Relaxed structures from a DFT study of Ni on Ge's site at the 30° Shockley partial in Ge (Fd-3m)

They can include metastable forms and reference structures, such as a clean host or a free molecule. Learned potentials proposed many of the starting structures, and made any amorphous part.

The defect in the dipole's cell (Ge575Ni, net moment 2 μB), relaxed in r2SCAN:
576
Lattice="21.4749 -19.7064 0.976 20.3655 19.7064 -0.8394 0 0 16.0607" pbc="T T T"
Ge 12.515 9.421 -0.339
Ge 28.766 10.253 -0.283
Ge 17.229 6.15 -0.162
Ge 26.489 6.966 -0.193
Ge 26.464 9.416 -0.195
Ge 14.856 10.231 -0.213
Ge 14.884 12.7 -0.189
Ge 21.941 2.868 -0.054
Ge 17.28 3.691 -0.095
Ge 24.242 3.695 -0.081
Ge 24.181 6.153 -0.132
Ge 19.55 6.968 -0.129
Ge 19.533 9.43 -0.137
Ge 21.865 10.214 -0.114
Ge 21.849 12.676 -0.105
Ge 17.226 13.505 -0.119
Ge 24.164 13.502 -0.136
Ge 24.205 15.961 -0.074
Ge 17.283 15.968 -0.04
Ge 19.624 16.787 -0.015
Ge 19.747 -0.412 0.085
Ge 15.2 0.407 0.072
Ge 22.045 0.409 0.062
Ge 12.935 -0.429 0.153
Ge 12.969 -2.9 0.285
Ge 26.891 -2.861 0.268
Ge 29.33 -6.948 0.425
Ge 10.745 -6.303 0.459
Ge 31.666 -6.092 0.528
Ge 10.74 -3.896 0.458
Ge 31.669 -3.595 0.466
Ge 8.407 -7.023 0.585
Ge 6.139 -2.899 0.702
Ge 34.041 -2.836 0.881
Ge 6.204 -0.413 0.877
Ge 3.947 0.424 0.978
Ge 41.297 -0.44 1.117
Ge 39.012 0.407 1.176
Ge 4.234 2.883 1.206
Ge 6.603 3.686 1.282
Ge 34.262 -0.388 1.35
Ge 6.649 6.154 1.37
Ge 34.563 3.767 1.497
Ge 34.583 6.207 1.54
Ge 8.998 6.94 1.58
Ge 11.349 10.268 1.64
Ge 32.257 3 1.718
Ge 13.713 6.137 1.746
Ge 29.953 7.014 1.67
Ge 29.938 9.453 1.694
Ge 9.599 -0.654 1.793
Ge 11.435 2.81 1.753
Ge 13.755 3.671 1.831
Ge 27.659 6.162 1.806
Ge 16.041 6.96 1.829
Ge 16.038 9.423 1.807
Ge 25.27 10.211 1.814
Ge 18.46 2.869 1.937
Ge 25.414 2.874 1.925
Ge 20.771 3.692 1.941
Ge 27.709 3.707 1.858
Ge 20.717 6.154 1.892
Ge 23.02 7 1.87
Ge 18.377 10.216 1.889
Ge 18.387 12.68 1.889
Ge 25.307 12.664 1.855
Ge 20.72 13.475 1.933
Ge 30.091 -0.392 2.017
Ge 25.552 0.415 2.017
Ge 22.925 9.471 1.99
Ge 20.761 15.95 1.991
Ge 23.074 16.798 1.957
Ge 16.288 -0.417 2.133
Ge 23.253 -0.413 2.059
Ge 11.748 0.383 2.133
Ge 18.588 0.412 2.091
Ge 18.767 -16.823 2.197
Ge 21.088 -15.99 2.175
Ge 21.069 -3.687 2.209
Ge 16.422 -2.874 2.225
Ge 23.382 -2.869 2.213
Ge 21.14 -13.529 2.251
Ge 16.526 -12.689 2.308
Ge 23.466 -12.71 2.266
Ge 16.526 -10.237 2.333
Ge 23.483 -10.247 2.297
Ge 18.837 -9.42 2.294
Ge 25.812 -9.433 2.345
Ge 18.814 -6.964 2.28
Ge 25.8 -6.967 2.323
Ge 14.172 -6.165 2.346
Ge 21.127 -6.146 2.269
Ge 14.129 -3.709 2.291
Ge 28.086 -3.679 2.319
Ge 28.129 -6.146 2.405
Ge 9.58 -3.011 2.432
Ge 30.407 -2.819 2.398
Ge 32.241 0.644 2.358
Ge 30.495 -10.279 2.51
Ge 11.893 -9.46 2.455
Ge 11.88 -7.021 2.479
Ge 32.846 -6.952 2.571
Ge 7.246 -6.221 2.61
Ge 7.275 -3.782 2.656
Ge 35.195 -6.17 2.784
Ge 7.578 0.374 2.801
Ge 35.24 -3.702 2.87
Ge 37.609 -2.903 2.95
Ge 2.832 -0.432 2.98
Ge 0.547 0.41 3.042
Ge 37.893 -0.444 3.176
Ge 35.637 0.397 3.275
Ge 7.803 2.823 3.273
Ge 35.698 2.883 3.45
Ge 10.177 6.081 3.624
Ge 33.427 7.012 3.567
Ge 10.174 3.584 3.686
Ge 31.097 3.887 3.692
Ge 31.088 6.294 3.69
Ge 12.513 6.938 3.725
Ge 12.518 9.423 3.678
Ge 28.777 10.236 3.73
Ge 26.493 6.978 3.819
Ge 26.459 9.432 3.81
Ge 14.857 10.235 3.802
Ge 14.88 12.708 3.831
Ge 14.951 2.857 3.883
Ge 28.867 2.894 3.864
Ge 17.275 3.685 3.922
Ge 24.25 3.696 3.93
Ge 17.224 6.148 3.852
Ge 24.181 6.157 3.87
Ge 19.54 6.994 3.878
Ge 19.672 9.468 3.865
Ni 21.834 10.241 3.859
Ge 21.871 12.542 3.911
Ge 17.224 13.505 3.898
Ge 24.144 13.5 3.866
Ge 24.225 15.967 3.934
Ge 28.905 0.422 3.997
Ge 21.949 2.87 3.957
Ge 17.269 15.968 3.984
Ge 19.607 16.795 4.001
Ge 19.795 -0.409 4.087
Ge 26.64 -0.411 4.078
Ge 15.076 0.403 4.121
Ge 22.094 0.412 4.064
Ge 22.222 -16.821 4.177
Ge 17.636 -15.985 4.228
Ge 24.561 -15.99 4.197
Ge 17.595 -3.693 4.232
Ge 24.561 -3.693 4.245
Ge 19.898 -2.867 4.205
Ge 12.767 -0.454 4.231
Ge 17.673 -13.526 4.296
Ge 24.621 -13.527 4.278
Ge 19.987 -12.704 4.268
Ge 26.961 -12.716 4.342
Ge 19.995 -10.244 4.298
Ge 22.315 -9.427 4.301
Ge 15.345 -6.971 4.342
Ge 22.294 -6.967 4.286
Ge 24.616 -6.153 4.314
Ge 17.652 -6.149 4.288
Ge 12.971 -2.902 4.308
Ge 26.876 -2.861 4.286
Ge 13.066 -10.263 4.431
Ge 26.987 -10.245 4.367
Ge 15.366 -9.423 4.35
Ge 29.336 -6.948 4.439
Ge 29.327 -9.432 4.488
Ge 10.697 -6.173 4.483
Ge 31.675 -6.096 4.538
Ge 10.682 -3.71 4.491
Ge 31.687 -3.602 4.474
Ge 8.402 -7.022 4.599
Ge 6.182 -2.927 4.706
Ge 6.401 -0.458 4.824
Ge 34.077 -2.859 4.877
Ge 4.099 0.405 4.942
Ge 32.311 0.637 4.925
Ge 41.229 -0.435 5.175
Ge 38.942 0.407 5.248
Ge 4.257 2.876 5.209
Ge 34.448 -0.426 5.257
Ge 6.617 3.679 5.278
Ge 6.659 6.15 5.374
Ge 34.585 3.776 5.478
Ge 34.591 6.213 5.549
Ge 32.29 2.99 5.599
Ge 9.004 6.939 5.59
Ge 29.948 7.019 5.737
Ge 22.918 9.483 5.736
Ge 29.936 9.456 5.734
Ge 11.348 10.27 5.656
Ge 11.405 2.793 5.783
Ge 13.703 6.125 5.766
Ge 27.653 6.164 5.821
Ge 16.035 6.952 5.841
Ge 16.036 9.417 5.817
Ge 18.378 10.213 5.835
Ge 25.27 10.216 5.824
Ge 30.265 -0.366 5.925
Ge 18.465 2.87 5.948
Ge 25.409 2.874 5.946
Ge 13.738 3.653 5.852
Ge 27.702 3.709 5.867
Ge 20.719 6.154 5.879
Ge 23.019 7.008 5.867
Ge 18.393 12.677 5.898
Ge 25.302 12.668 5.853
Ge 20.722 13.495 5.882
Ge 20.775 3.693 5.952
Ge 20.764 15.963 5.985
Ge 23.084 16.804 5.958
Ge 16.326 -0.418 6.099
Ge 23.224 -0.414 6.107
Ge 18.616 0.413 6.072
Ge 25.514 0.416 6.082
Ge 18.755 -16.823 6.221
Ge 21.079 -15.988 6.198
Ge 21.066 -3.689 6.227
Ge 16.427 -2.875 6.231
Ge 23.377 -2.871 6.231
Ge 21.135 -13.527 6.27
Ge 16.532 -12.686 6.317
Ge 23.461 -12.703 6.284
Ge 16.527 -10.235 6.348
Ge 23.483 -10.24 6.313
Ge 18.838 -9.419 6.311
Ge 18.812 -6.963 6.3
Ge 25.808 -6.959 6.338
Ge 21.125 -6.147 6.287
Ge 14.134 -3.713 6.312
Ge 28.104 -3.661 6.329
Ge 11.574 0.357 6.256
Ge 11.893 -9.463 6.442
Ge 25.814 -9.426 6.362
Ge 11.884 -7.026 6.442
Ge 14.178 -6.168 6.354
Ge 28.14 -6.133 6.415
Ge 30.438 -2.802 6.398
Ge 30.496 -10.281 6.525
Ge 32.84 -6.95 6.591
Ge 7.241 -6.224 6.63
Ge 9.547 -2.999 6.582
Ge 7.253 -3.787 6.702
Ge 35.187 -6.163 6.807
Ge 35.226 -3.693 6.906
Ge 2.901 -0.426 6.937
Ge 7.392 0.415 6.926
Ge 37.588 -2.892 6.974
Ge 0.614 0.413 7.011
Ge 37.742 -0.423 7.242
Ge 9.528 -0.647 7.256
Ge 7.766 2.847 7.306
Ge 35.44 0.446 7.359
Ge 35.655 2.913 7.475
Ge 10.168 6.086 7.644
Ge 33.431 7.012 7.581
Ge 10.155 3.592 7.708
Ge 31.155 3.702 7.69
Ge 31.136 6.165 7.695
Ge 12.507 6.939 7.742
Ge 12.517 9.422 7.692
Ge 28.762 10.255 7.743
Ge 26.486 6.967 7.835
Ge 26.457 9.417 7.82
Ge 14.859 10.233 7.812
Ge 21.861 10.223 7.847
Ge 14.885 12.702 7.839
Ge 29.073 0.448 7.949
Ge 14.966 2.855 7.895
Ge 28.866 2.896 7.871
Ge 17.28 3.691 7.935
Ge 24.241 3.697 7.942
Ge 17.23 6.15 7.864
Ge 24.177 6.158 7.876
Ge 19.552 6.968 7.886
Ge 19.532 9.429 7.868
Ge 21.843 12.684 7.907
Ge 17.227 13.509 7.899
Ge 24.16 13.505 7.876
Ge 21.941 2.867 7.973
Ge 17.283 15.971 7.986
Ge 24.203 15.965 7.952
Ge 19.622 16.801 8.007
Ge 19.747 -0.413 8.116
Ge 26.765 -0.408 8.058
Ge 15.199 0.406 8.103
Ge 22.045 0.409 8.092
Ge 22.237 -16.82 8.183
Ge 17.614 -15.987 8.248
Ge 24.574 -15.991 8.201
Ge 17.587 -3.691 8.25
Ge 19.89 -2.869 8.222
Ge 12.935 -0.429 8.183
Ge 17.662 -13.526 8.313
Ge 24.628 -13.528 8.285
Ge 19.981 -12.705 8.285
Ge 19.996 -10.245 8.313
Ge 22.316 -9.425 8.317
Ge 22.3 -6.964 8.301
Ge 17.64 -6.149 8.306
Ge 24.623 -6.148 8.328
Ge 24.568 -3.686 8.258
Ge 12.969 -2.9 8.317
Ge 26.891 -2.862 8.297
Ge 26.968 -12.723 8.352
Ge 13.049 -10.246 8.447
Ge 26.989 -10.25 8.38
Ge 15.361 -9.429 8.366
Ge 15.334 -6.977 8.36
Ge 29.326 -9.433 8.503
Ge 29.33 -6.947 8.456
Ge 10.744 -6.303 8.489
Ge 10.739 -3.896 8.488
Ge 31.669 -3.595 8.496
Ge 8.406 -7.021 8.611
Ge 31.666 -6.091 8.557
Ge 6.139 -2.897 8.73
Ge 34.041 -2.836 8.91
Ge 6.204 -0.411 8.908
Ge 3.947 0.427 9.008
Ge 41.296 -0.43 9.144
Ge 39.01 0.411 9.205
Ge 4.234 2.886 9.236
Ge 6.603 3.688 9.313
Ge 34.262 -0.387 9.38
Ge 6.649 6.155 9.4
Ge 34.563 3.767 9.527
Ge 34.584 6.207 9.57
Ge 8.998 6.941 9.611
Ge 32.257 3 9.748
Ge 29.954 7.013 9.7
Ge 29.937 9.452 9.721
Ge 11.349 10.269 9.671
Ge 9.6 -0.654 9.824
Ge 11.436 2.811 9.784
Ge 13.715 6.138 9.776
Ge 27.662 6.159 9.831
Ge 16.033 9.424 9.835
Ge 25.309 10.226 9.843
Ge 13.756 3.672 9.861
Ge 27.708 3.704 9.888
Ge 20.711 6.144 9.906
Ge 16.044 6.959 9.855
Ge 23.026 6.96 9.895
Ge 22.997 9.414 9.877
Ge 18.364 10.234 9.879
Ge 18.377 12.696 9.915
Ge 25.307 12.678 9.869
Ge 20.703 13.513 9.929
Ge 30.091 -0.392 10.047
Ge 25.552 0.414 10.045
Ge 18.459 2.866 9.966
Ge 25.414 2.873 9.951
Ge 20.771 3.686 9.97
Ge 20.753 15.973 10.01
Ge 23.075 16.803 9.985
Ge 23.252 -0.414 10.089
Ge 18.587 0.411 10.121
Ge 18.766 -16.82 10.227
Ge 21.087 -15.989 10.205
Ge 21.069 -3.688 10.239
Ge 23.382 -2.87 10.243
Ge 16.287 -0.418 10.164
Ge 11.749 0.384 10.163
Ge 21.14 -13.528 10.281
Ge 16.526 -12.689 10.338
Ge 23.466 -12.709 10.296
Ge 23.482 -10.246 10.328
Ge 18.838 -9.42 10.324
Ge 18.814 -6.965 10.31
Ge 21.127 -6.146 10.299
Ge 14.128 -3.711 10.322
Ge 28.086 -3.678 10.35
Ge 16.421 -2.875 10.255
Ge 16.526 -10.238 10.363
Ge 25.811 -9.432 10.375
Ge 25.8 -6.967 10.354
Ge 14.172 -6.166 10.377
Ge 28.129 -6.145 10.435
Ge 30.407 -2.819 10.429
Ge 32.241 0.643 10.388
Ge 30.495 -10.279 10.541
Ge 11.893 -9.46 10.484
Ge 11.879 -7.021 10.509
Ge 9.58 -3.01 10.463
Ge 32.845 -6.951 10.601
Ge 7.25 -6.219 10.639
Ge 7.275 -3.78 10.684
Ge 35.195 -6.168 10.812
Ge 7.578 0.374 10.832
Ge 35.24 -3.701 10.9
Ge 37.61 -2.901 10.977
Ge 2.832 -0.43 11.009
Ge 0.547 0.414 11.072
Ge 37.893 -0.442 11.205
Ge 35.637 0.397 11.305
Ge 7.802 2.823 11.303
Ge 35.698 2.883 11.481
Ge 33.428 7.012 11.597
Ge 10.173 3.584 11.716
Ge 31.098 3.887 11.722
Ge 10.178 6.081 11.654
Ge 31.09 6.293 11.72
Ge 12.517 9.423 11.709
Ge 12.513 6.938 11.755
Ge 26.503 6.97 11.849
Ge 26.474 9.421 11.842
Ge 14.855 10.238 11.832
Ge 28.785 10.237 11.761
Ge 14.951 2.856 11.914
Ge 28.868 2.893 11.893
Ge 17.22 6.143 11.883
Ge 24.196 6.143 11.902
Ge 19.544 6.958 11.909
Ge 19.525 9.419 11.894
Ge 21.846 10.233 11.896
Ge 14.875 12.71 11.861
Ge 21.857 12.691 11.928
Ge 17.216 13.513 11.928
Ge 24.177 13.509 11.898
Ge 28.905 0.421 12.028
Ge 21.949 2.867 11.988
Ge 17.273 3.682 11.953
Ge 24.252 3.687 11.959
Ge 17.269 15.975 12.014
Ge 24.224 15.969 11.964
Ge 19.606 16.802 12.034
Ge 19.795 -0.412 12.118
Ge 26.639 -0.41 12.107
Ge 22.093 0.411 12.094
Ge 22.221 -16.82 12.205
Ge 24.56 -15.989 12.227
Ge 19.897 -2.868 12.235
Ge 15.075 0.403 12.151
Ge 17.635 -15.983 12.258
Ge 17.672 -13.525 12.326
Ge 24.621 -13.527 12.307
Ge 19.988 -12.705 12.298
Ge 19.995 -10.244 12.329
Ge 22.315 -9.427 12.332
Ge 22.294 -6.967 12.317
Ge 24.616 -6.153 12.345
Ge 17.651 -6.15 12.319
Ge 17.595 -3.695 12.263
Ge 24.561 -3.693 12.276
Ge 12.97 -2.903 12.338
Ge 26.876 -2.861 12.316
Ge 12.767 -0.455 12.262
Ge 26.96 -12.715 12.373
Ge 26.987 -10.244 12.397
Ge 15.367 -9.423 12.38
Ge 15.345 -6.972 12.372
Ge 13.066 -10.264 12.461
Ge 29.326 -9.432 12.519
Ge 29.336 -6.948 12.47
Ge 10.697 -6.173 12.514
Ge 10.682 -3.71 12.521
Ge 31.688 -3.601 12.504
Ge 8.403 -7.021 12.63
Ge 31.676 -6.095 12.568
Ge 6.183 -2.928 12.737
Ge 34.078 -2.858 12.908
Ge 6.401 -0.461 12.854
Ge 4.099 0.405 12.972
Ge 32.312 0.637 12.955
Ge 41.228 -0.432 13.205
Ge 4.256 2.874 13.239
Ge 34.448 -0.425 13.287
Ge 38.941 0.41 13.278
Ge 6.617 3.678 13.308
Ge 6.658 6.149 13.404
Ge 34.586 3.776 13.509
Ge 32.29 2.99 13.63
Ge 34.591 6.213 13.58
Ge 9.003 6.939 13.62
Ge 11.347 10.27 13.686
Ge 11.404 2.793 13.813
Ge 13.703 6.125 13.796
Ge 29.951 7.018 13.768
Ge 29.941 9.455 13.766
Ge 13.738 3.654 13.882
Ge 27.703 3.707 13.898
Ge 20.714 6.145 13.927
Ge 27.658 6.161 13.856
Ge 16.036 6.951 13.875
Ge 23.028 6.958 13.91
Ge 16.03 9.417 13.852
Ge 22.996 9.412 13.907
Ge 18.363 10.227 13.904
Ge 25.309 10.221 13.864
Ge 18.382 12.689 13.931
Ge 25.303 12.672 13.899
Ge 20.709 13.506 13.949
Ge 30.265 -0.366 13.955
Ge 18.464 2.867 13.98
Ge 25.411 2.874 13.979
Ge 20.774 3.688 13.984
Ge 20.764 15.966 14.02
Ge 23.088 16.802 13.994
Ge 16.325 -0.419 14.129
Ge 23.224 -0.414 14.138
Ge 18.615 0.412 14.102
Ge 25.514 0.416 14.113
Ge 21.079 -15.99 14.229
Ge 18.754 -16.821 14.252
Ge 21.136 -13.528 14.301
Ge 16.532 -12.686 14.348
Ge 23.461 -12.704 14.315
Ge 23.483 -10.241 14.344
Ge 18.838 -9.419 14.341
Ge 18.812 -6.964 14.33
Ge 21.125 -6.147 14.318
Ge 14.135 -3.713 14.342
Ge 21.066 -3.689 14.257
Ge 16.426 -2.876 14.261
Ge 23.377 -2.87 14.262
Ge 11.574 0.357 14.286
Ge 16.527 -10.235 14.379
Ge 25.814 -9.426 14.393
Ge 25.808 -6.958 14.368
Ge 14.178 -6.168 14.384
Ge 28.14 -6.133 14.446
Ge 28.104 -3.66 14.359
Ge 30.438 -2.802 14.429
Ge 11.895 -9.463 14.472
Ge 11.885 -7.027 14.472
Ge 30.495 -10.281 14.555
Ge 32.839 -6.95 14.622
Ge 9.547 -3 14.612
Ge 7.243 -6.226 14.663
Ge 7.252 -3.789 14.734
Ge 35.186 -6.163 14.84
Ge 35.226 -3.692 14.937
Ge 37.588 -2.893 15.007
Ge 2.901 -0.429 14.965
Ge 0.613 0.408 15.043
Ge 7.391 0.412 14.956
Ge 9.529 -0.648 15.286
Ge 37.743 -0.423 15.272
Ge 7.765 2.845 15.336
Ge 35.441 0.446 15.39
Ge 35.655 2.913 15.505
Ge 33.431 7.012 15.611
Ge 10.154 3.591 15.738
Ge 31.156 3.702 15.72
Ge 10.168 6.085 15.674
Ge 31.137 6.165 15.728
Ge 12.506 6.938 15.772
Ge 14.966 2.856 15.925
Ge 28.867 2.896 15.903
Ge 29.074 0.448 15.979
Ge 26.765 -0.407 16.09
Ge 22.236 -16.823 16.215
Ge 24.573 -15.994 16.231
Ge 17.615 -15.988 16.28
Ge 17.662 -13.527 16.345
Ge 24.628 -13.53 16.316
Ge 19.981 -12.707 16.316
Ge 19.995 -10.245 16.345
Ge 22.316 -9.426 16.348
Ge 22.3 -6.964 16.331
Ge 17.64 -6.148 16.336
Ge 17.587 -3.691 16.28
Ge 24.568 -3.686 16.288
Ge 19.89 -2.869 16.252
Ge 26.968 -12.724 16.382
Ge 26.989 -10.251 16.41
Ge 15.361 -9.429 16.397
Ge 15.334 -6.977 16.39
Ge 24.623 -6.148 16.359
Ge 13.049 -10.246 16.478
Ge 29.326 -9.433 16.533
